Relaxed structures: Cd on In2AsP(110)

The contact is strained to fit the semiconductor's face, in one or more orientations, and the learned potential PET-MAD chose the terminations. DFT then relaxed each cell, with the semiconductor's middle held.

A periodic cell with two interfaces (As28Cd90In52P24), relaxed in r2SCAN:
194
Lattice="4.2479 6.001 0 -12.7437 6.001 0 -1.2866 3.5861 47.569" pbc="T T T"
P -2.124 1.5 1.062
In -8.496 6.048 1.062
In -4.248 6.048 1.062
In 0 6.048 1.062
P -10.62 7.501 1.062
P -6.372 7.501 1.062
P -2.124 7.501 1.062
In -8.496 12.049 1.062
In -2.124 2.953 3.186
As -8.496 4.501 3.186
As -4.248 4.501 3.186
As 0 4.501 3.186
In -10.62 8.954 3.186
In -6.372 8.954 3.186
In -2.124 8.954 3.186
As -8.496 10.502 3.186
P -2.124 1.5 5.309
In -8.496 6.048 5.309
In -4.248 6.048 5.309
In 0 6.048 5.309
P -10.62 7.501 5.309
P -6.372 7.501 5.309
P -2.124 7.501 5.309
In -8.496 12.049 5.309
In -2.127 2.939 7.436
As -8.494 4.521 7.445
As -4.244 4.499 7.438
As -0.019 4.507 7.447
In -10.652 8.947 7.42
In -6.372 8.97 7.428
In -2.131 8.967 7.412
As -8.521 10.483 7.434
In -4.261 6.061 9.549
P -10.684 7.442 9.488
P -2.125 7.516 9.527
In -0.03 6.016 9.606
In -8.493 6.095 9.561
P -6.36 7.538 9.563
P 2.102 7.481 9.552
In -8.545 11.982 9.595
In -10.727 8.819 11.642
In -6.334 8.959 11.727
In -2.222 8.985 11.664
As -8.581 10.368 11.707
As -4.273 10.649 11.744
In -2.215 2.829 11.779
As -0.048 4.538 11.829
As -4.258 4.56 11.764
Cd -3.351 6.692 13.174
Cd 1.284 6.468 13.371
Cd -8.195 5.993 13.998
Cd -10.844 7.22 13.982
Cd -8.806 11.341 14.121
Cd -5.49 4.889 14.431
Cd -5.875 7.879 14.376
Cd -1.177 8.004 14.549
Cd -1.175 5.027 14.586
Cd -0.91 2.144 14.809
Cd 1.493 3.972 15.319
Cd -8.611 8.621 15.434
Cd -6.383 10.693 15.598
Cd -3.633 9.572 15.795
Cd -3.373 3.576 16.096
Cd -3.663 6.602 16.165
Cd 0.714 6.61 16.499
Cd -11.345 7.53 17.094
Cd -9.279 11.501 17.129
Cd -8.671 6.255 17.313
Cd -6.314 8.204 17.511
Cd -5.954 5.194 17.625
Cd -1.725 8.217 17.788
Cd -1.44 2.309 18.043
Cd -1.817 5.262 18.104
Cd 0.916 4.264 18.413
Cd -9.167 8.905 18.812
Cd -6.954 10.97 18.853
Cd -4.192 9.847 19.082
Cd -4.213 6.906 19.341
Cd -4.077 3.777 19.477
Cd 0.135 6.839 19.805
Cd -11.928 7.768 20.181
Cd -9.867 11.663 20.256
Cd -9.251 6.472 20.599
Cd -6.832 8.418 20.669
Cd -6.487 5.452 20.803
Cd -2.32 8.465 21.076
Cd -1.97 2.497 21.265
Cd -2.385 5.474 21.323
Cd 0.354 4.401 21.658
Cd -9.738 9.105 22.058
Cd -7.543 11.186 22.054
Cd -4.732 10.05 22.333
Cd -4.754 7.109 22.616
Cd -4.634 4.019 22.739
Cd -0.395 6.995 23.023
Cd -12.474 7.921 23.473
Cd -10.418 11.823 23.477
Cd -9.747 6.646 23.782
Cd -7.33 8.573 23.793
Cd -6.985 5.66 24.116
Cd -2.788 8.664 24.32
Cd 1.727 8.67 24.381
Cd -2.883 5.676 24.583
Cd -0.214 4.488 25.145
Cd -10.271 9.286 25.24
Cd -8.057 11.364 25.229
Cd -5.202 10.166 25.459
Cd -5.136 4.325 26.071
Cd -0.721 7.247 26.122
Cd -5.215 7.273 26.056
Cd -10.076 6.696 26.901
Cd -12.849 7.955 26.885
Cd -7.783 8.67 26.852
Cd 1.764 5.91 27.01
Cd 1.439 8.938 27.356
Cd -2.972 8.807 27.553
Cd -2.899 5.874 27.754
Cd -7.32 5.841 27.891
Cd -8.223 11.313 28.291
Cd -10.455 9.263 28.419
Cd -5.515 9.965 28.478
Cd -0.582 4.26 28.866
Cd -4.946 4.166 29.225
Cd -0.351 7.175 29.339
Cd -4.846 7.173 29.596
Cd -7.571 8.316 29.957
Cd -10.62 11.781 30.217
Cd -5.546 12.399 30.151
Cd -8.191 13.688 30.206
Cd -2.525 5.597 30.914
Cd 1.831 8.611 30.915
Cd -2.484 8.48 30.982
Cd -7.136 5.489 31.054
Cd -10.035 9.123 31.434
Cd -7.836 10.953 31.408
Cd -5.19 9.607 31.483
Cd -0.026 4.226 32.016
Cd -4.689 4.288 32.274
As 2.892 8.093 33.588
In -7.604 6.561 33.706
As -1.266 8.123 33.686
As -5.532 8.239 33.711
In 0.777 6.398 33.754
In -3.484 6.566 33.778
As -9.828 8.006 33.781
In -7.739 12.474 33.804
In -1.33 3.566 35.827
P -3.403 5.099 35.917
In -9.798 9.588 35.885
In -1.284 9.638 35.887
In -5.511 9.699 35.884
P -11.937 11.023 35.94
P -7.695 11.059 35.943
P -3.374 11.134 35.872
In -3.406 6.549 38.036
In 0.827 6.511 38.03
In -7.637 6.562 38.011
As -9.791 8.064 38.022
As -5.515 8.116 37.995
As -1.277 8.087 38.01
In -7.676 12.53 38.039
As -9.802 14.072 37.996
In -1.294 3.621 40.124
P -3.408 5.085 40.144
In -9.783 9.623 40.133
In -5.525 9.638 40.136
In -1.286 9.635 40.136
P -3.401 11.097 40.131
P -11.91 11.072 40.15
P -7.66 11.076 40.152
In -7.659 6.539 42.26
In -3.411 6.539 42.26
In 0.837 6.539 42.26
As -9.782 8.087 42.26
As -5.534 8.087 42.26
As -1.287 8.087 42.26
In -7.658 12.54 42.26
As -9.782 14.088 42.26
In -1.287 3.633 44.384
P -3.411 5.087 44.384
In -9.782 9.634 44.384
In -5.534 9.634 44.384
In -1.287 9.634 44.384
P -11.906 11.088 44.384
P -7.658 11.088 44.384
P -3.411 11.088 44.384
In -7.659 6.539 46.507
In -3.411 6.539 46.507
In 0.837 6.539 46.507
As -9.782 8.087 46.507
As -5.534 8.087 46.507
As -1.287 8.087 46.507
In -7.658 12.54 46.507
As -9.782 14.088 46.507

A periodic cell with two interfaces (As29Cd55In51P24), relaxed in r2SCAN:
159
Lattice="0 6.001 0 -16.9916 0 0 5.4162 -1.4746 40.2882" pbc="T T T"
In -12.744 0.047 1.062
In -8.496 0.047 1.062
In -4.248 0.047 1.062
In 0 0.047 1.062
P -14.868 1.5 1.062
P -10.62 1.5 1.062
P -6.372 1.5 1.062
P -2.124 1.5 1.062
In -14.868 2.953 3.186
In -10.62 2.953 3.186
In -6.372 2.953 3.186
In -2.124 2.953 3.186
As -12.744 4.501 3.186
As -8.496 4.501 3.186
As -4.248 4.501 3.186
As 0 4.501 3.186
In -12.744 0.047 5.309
In -8.496 0.047 5.309
In -4.248 0.047 5.309
In 0 0.047 5.309
P -14.868 1.5 5.309
P -10.62 1.5 5.309
P -6.372 1.5 5.309
P -2.124 1.5 5.309
In -2.146 2.926 7.446
In -14.852 2.989 7.402
In -10.629 2.966 7.425
In -6.352 2.973 7.405
As -12.732 4.532 7.447
As -8.498 4.491 7.424
As -0.012 4.478 7.417
As -4.24 4.512 7.452
In -8.514 0.065 9.518
In 0.036 0.07 9.498
P -14.843 1.524 9.504
P -6.374 1.479 9.484
P -2.12 1.461 9.541
In -4.244 0.018 9.621
In -12.715 0.07 9.589
P -10.604 1.551 9.574
In -14.837 2.918 11.649
In -6.495 2.908 11.582
Cd -2.093 3.006 11.556
As -12.719 4.507 11.709
As 0.014 4.602 11.684
In -10.59 2.931 11.764
As -4.307 4.41 11.752
As -8.473 4.657 11.75
Cd -0.758 0.777 13.072
Cd -7.53 0.617 13.394
Cd -12.743 -0.019 13.852
Cd -4.347 -0.231 13.974
Cd 1.285 4.788 14.144
Cd -15.064 1.804 14.234
Cd -10.4 1.678 14.326
Cd -5.549 2.501 14.322
Cd -9.687 4.654 14.403
Cd -2.52 2.392 14.492
Cd -1.822 5.168 15.452
Cd -6.985 4.825 15.873
Cd -7.875 1.98 16.115
Cd -12.956 1.447 16.33
Cd -13.57 4.38 16.403
Cd 0.476 3.226 16.516
Cd 0.705 0.332 16.558
Cd -4.142 3.696 16.646
Cd -4.825 0.665 16.706
Cd -10.652 3.293 16.924
Cd -10.178 0.22 17.009
Cd -1.961 1.611 17.411
Cd -1.649 4.622 18.435
Cd -7.433 0.432 18.605
Cd -7.422 3.433 18.654
Cd -12.948 0.108 18.977
Cd -12.966 3.075 19.05
Cd 1.362 4.696 19.003
Cd 1.068 1.691 19.091
Cd -4.526 2.15 19.171
Cd -4.7 5.03 19.316
Cd -10.146 4.661 19.549
Cd -10.227 1.71 19.685
Cd -1.755 1.339 20.232
Cd -7.434 5.01 21.244
Cd -7.013 1.913 21.271
Cd -2.159 4.598 21.295
Cd -13.835 1.671 21.454
Cd -13.926 4.623 21.513
Cd 0.43 3.241 21.565
Cd -4.227 0.701 21.719
Cd -11.181 0.117 21.96
Cd 0.527 0.338 22.003
Cd -9.965 3.2 22.183
Cd -4.826 3.535 22.449
Cd -2.007 2.392 23.137
Cd -8.704 0.875 23.619
Cd -12.532 3.016 23.714
Cd -7.639 3.753 23.909
Cd -13.477 0.091 23.989
Cd -5.873 0.103 24.012
Cd 1.02 4.416 24.208
As -1.051 0.275 24.391
Cd -3.266 4.885 24.535
Cd -10.55 5.057 24.777
In 3.286 1.446 26.439
As -7.358 2.972 26.407
As -11.524 3.103 26.401
As 1.207 3.088 26.437
In -9.489 1.378 26.499
In -5.208 1.402 26.453
As -3.148 3.065 26.455
In -0.943 1.609 26.661
In -7.339 4.558 28.541
P -5.222 0.021 28.621
P 3.308 0.067 28.616
In -11.593 4.573 28.617
In -3.117 4.561 28.612
In 1.179 4.621 28.576
P -9.464 0.005 28.656
P -0.98 0.023 28.663
In -5.213 1.478 30.737
As -11.575 3.022 30.734
As -7.328 3.033 30.699
As -3.085 3.02 30.742
As 1.163 3.048 30.703
In -9.443 1.484 30.754
In -0.955 1.484 30.768
In 3.282 1.501 30.751
In -7.328 4.565 32.844
P -9.45 0.021 32.865
P -5.21 0.024 32.859
P -0.955 0.019 32.872
P 3.288 0.025 32.857
In -11.577 4.579 32.856
In -3.086 4.576 32.857
In 1.168 4.569 32.851
In -9.452 1.478 34.979
In -5.204 1.478 34.979
In -0.956 1.478 34.979
In 3.292 1.478 34.979
As -11.575 3.027 34.979
As -7.328 3.027 34.979
As -3.08 3.027 34.979
As 1.168 3.027 34.979
P -9.452 0.026 37.103
P -5.204 0.026 37.103
P -0.956 0.026 37.103
P 3.292 0.026 37.103
In -11.575 4.574 37.103
In -7.328 4.574 37.103
In -3.08 4.574 37.103
In 1.168 4.574 37.103
In -9.452 1.478 39.226
In -5.204 1.478 39.226
In -0.956 1.478 39.226
In 3.292 1.478 39.226
As -11.575 3.027 39.226
As -7.328 3.027 39.226
As -3.08 3.027 39.226
As 1.168 3.027 39.226

A periodic cell with two interfaces (As14Cd30In26P12), relaxed in r2SCAN:
82
Lattice="0 6.001 0 -8.4958 0 0 4.8219 3.1168 41.0898" pbc="T T T"
P -6.372 1.5 1.062
P -2.124 1.5 1.062
In -4.248 6.048 1.062
In 0 6.048 1.062
In -6.372 2.953 3.186
In -2.124 2.953 3.186
As -4.248 4.501 3.186
As 0 4.501 3.186
P -6.372 1.5 5.309
P -2.124 1.5 5.309
In -4.248 6.048 5.309
In 0 6.048 5.309
In -6.406 2.967 7.412
In -2.147 2.969 7.424
As -4.279 4.505 7.429
As -0.026 4.515 7.437
P -6.435 1.541 9.541
P -2.173 1.503 9.535
In -4.312 6.079 9.533
In -0.047 6.043 9.578
In -2.239 2.886 11.7
In -6.476 3.024 11.669
As -4.299 4.589 11.7
As -0.136 4.563 11.765
Cd -3.455 6.209 13.597
Cd -0.516 6.369 13.709
Cd -6.215 1.238 13.854
Cd -2.598 2.724 14.677
Cd 0.302 3.317 14.881
Cd -5.303 4.069 14.954
Cd -1.9 5.217 16.019
Cd 1.106 5.925 16.263
Cd -4.552 6.826 16.292
Cd -0.873 1.938 17.422
Cd 1.949 2.712 17.608
Cd -3.592 3.279 17.645
Cd -0.22 4.666 18.65
Cd -5.764 5.507 18.686
Cd -2.874 6.12 18.653
Cd 0.9 1.564 20.201
Cd -1.998 2.602 20.188
Cd -4.931 2.991 20.261
Cd -1.29 5.742 21.264
Cd -4.297 6.162 21.255
Cd 1.519 4.805 21.415
Cd -3.2 3.81 22.605
Cd -0.359 2.88 22.665
Cd 2.607 2.127 22.905
Cd -2.421 7.021 23.878
Cd 0.464 6.254 23.973
Cd -5.097 5.72 24.38
Cd -1.535 4.258 25.11
Cd -4.237 3.063 25.218
Cd 1.332 3.497 25.216
As 0.713 7.727 27.158
In 2.793 6.046 27.303
In -1.409 6.113 27.262
As -3.583 7.661 27.309
In 0.627 3.149 29.382
In -3.59 3.211 29.432
P 2.751 4.614 29.431
P -1.462 4.667 29.422
In 2.732 6.096 31.536
As -3.631 7.633 31.538
As 0.607 7.634 31.532
In -1.508 6.084 31.559
In -3.661 3.171 33.664
In 0.596 3.174 33.66
P -1.534 4.615 33.667
P 2.716 4.628 33.654
In -1.55 6.07 35.781
In 2.698 6.07 35.781
As -3.674 7.618 35.781
As 0.574 7.618 35.781
In -3.674 3.164 37.904
In 0.574 3.164 37.904
P -1.55 4.617 37.904
P 2.698 4.617 37.904
In -1.55 6.07 40.028
In 2.698 6.07 40.028
As -3.674 7.618 40.028
As 0.574 7.618 40.028

A periodic cell with two interfaces (As29Cd56In52P24), relaxed in r2SCAN:
161
Lattice="-8.4958 0 0 -4.2479 -12.0019 0 1.8139 6.8778 40.6889" pbc="T T T"
P -10.62 -10.502 1.062
P -6.372 -10.502 1.062
In -8.496 -5.954 1.062
In -4.248 -5.954 1.062
P -6.372 -4.501 1.062
P -2.124 -4.501 1.062
In -4.248 0.047 1.062
In 0 0.047 1.062
In -10.62 -9.049 3.186
In -6.372 -9.049 3.186
As -8.496 -7.501 3.186
As -4.248 -7.501 3.186
In -6.372 -3.048 3.186
In -2.124 -3.048 3.186
As -8.496 -1.5 3.186
As -4.248 -1.5 3.186
P -10.62 -10.502 5.309
P -6.372 -10.502 5.309
In -8.496 -5.954 5.309
In -4.248 -5.954 5.309
P -6.372 -4.501 5.309
P -2.124 -4.501 5.309
In -8.496 0.047 5.309
In -4.248 0.047 5.309
In -10.618 -9.054 7.421
In -6.371 -9.062 7.426
As -8.489 -7.521 7.423
As -4.253 -7.52 7.427
In -2.112 -3.051 7.434
In -6.372 -3.022 7.402
As -8.494 -1.487 7.45
As -4.235 -1.506 7.428
In -8.458 -5.964 9.532
In -4.271 -5.963 9.539
P -2.12 -4.563 9.507
P -6.367 -4.481 9.503
P -6.336 1.49 9.537
P -2.111 1.459 9.539
In -8.464 0.03 9.607
In -4.24 0.001 9.576
In -10.62 -9.01 11.618
In -6.33 -9.106 11.667
As -8.385 -7.423 11.742
As -4.252 -7.426 11.729
In -2.104 -3.296 11.729
In -6.429 -3.208 11.749
As -4.203 -1.587 11.702
As -8.576 -1.522 11.746
Cd -2.275 -0.041 13.044
Cd -6.963 -5.842 13.446
Cd -9.935 -4.607 14.126
Cd -6.454 1.718 14.091
Cd -3.952 -6.329 14.183
Cd -5.002 -0.799 14.219
Cd -8.06 -0.743 14.33
Cd -0.767 2.053 14.424
Cd -9.666 -7.451 14.468
Cd -6.625 -3.333 14.733
Cd -3.636 2.205 14.707
Cd -3.666 -3.209 15.423
Cd -6.055 -7.438 15.863
Cd -2.755 -0.568 16.198
Cd -9.305 -2.747 16.425
Cd -11.833 -8.759 16.502
Cd -7.996 -5.343 16.528
Cd -5.508 0.878 16.71
Cd -2.436 -5.823 17.029
Cd -8.47 0.055 17.217
Cd -8.744 -8.128 17.278
Cd -6.228 -1.983 17.337
Cd -5.131 -4.769 17.359
Cd -2.133 2.051 17.367
Cd -4.587 -7.855 18.962
Cd -2.358 -2.064 18.976
Cd -4.211 0.083 19.085
Cd -6.565 2.121 19.111
Cd -8.727 -3.986 19.187
Cd -6.71 -5.98 19.462
Cd -9.657 -6.868 19.766
Cd -3.351 -4.965 19.781
Cd -7.566 -1.041 19.845
Cd -1.054 1.075 19.904
Cd -3.292 3.043 19.902
Cd -5.519 -3.05 19.972
Cd -7.296 3.446 21.568
Cd -9.443 -2.57 21.674
Cd -3.701 -1.214 21.684
Cd -5.545 1.039 21.677
Cd -5.671 -7.359 21.935
Cd -7.427 -4.994 22.221
Cd -10.366 -5.383 22.349
Cd -4.542 -4.338 22.42
Cd -2.646 1.669 22.443
Cd -8.548 -7.808 22.493
Cd -8.559 0.165 22.566
Cd -6.44 -1.927 22.782
Cd -0.278 2.756 23.968
Cd -2.358 -1.524 24.177
Cd -10.865 -7.454 24.272
Cd -8.806 -3.659 24.44
Cd -6.532 0.725 24.564
As -4.571 2.528 24.681
Cd -6.083 -4.31 25.028
Cd -3.112 -4.417 25.093
Cd -2.227 1.442 25.415
As -6.638 -6.406 26.69
In -4.549 -2.367 26.835
As -6.598 -0.66 26.791
In -0.445 3.775 26.764
As -11.077 -6.516 26.853
In -8.689 -2.262 26.923
As -2.397 -0.722 26.909
In -4.534 4.073 26.923
In -6.647 0.942 28.895
In -6.63 -5.125 28.984
In -2.44 0.969 29.015
P -0.299 2.391 28.96
P -4.548 2.456 28.962
In -2.438 -5.034 29.076
P -8.766 -3.664 29.061
P -4.555 -3.608 29.095
As -10.918 -6.644 31.144
As -6.664 -6.642 31.128
In -8.784 -2.144 31.131
As -6.678 -0.566 31.081
As -2.428 -0.604 31.124
In -4.541 3.822 31.144
In -0.298 3.81 31.116
In -4.57 -2.127 31.171
In -6.676 -5.079 33.247
In -6.681 0.923 33.248
In -2.428 -5.07 33.255
P -8.797 -3.614 33.25
P -4.555 -3.619 33.264
In -2.424 0.931 33.26
P -4.553 2.37 33.262
P -0.303 2.378 33.257
In -8.806 -2.171 35.38
In -4.558 -2.171 35.38
As -6.682 -0.623 35.38
As -2.434 -0.623 35.38
In -4.558 3.83 35.38
In -0.31 3.83 35.38
As -6.682 5.378 35.38
As -2.434 5.378 35.38
In -6.682 -5.077 37.503
In -2.434 -5.077 37.503
P -8.806 -3.624 37.503
P -4.558 -3.624 37.503
In -6.682 0.924 37.503
In -2.434 0.924 37.503
P -4.558 2.377 37.503
P -0.31 2.377 37.503
In -8.806 -2.171 39.627
In -4.558 -2.171 39.627
As -6.682 -0.623 39.627
As -2.434 -0.623 39.627
In -4.558 3.83 39.627
In -0.31 3.83 39.627
As -6.682 5.378 39.627
As -2.434 5.378 39.627
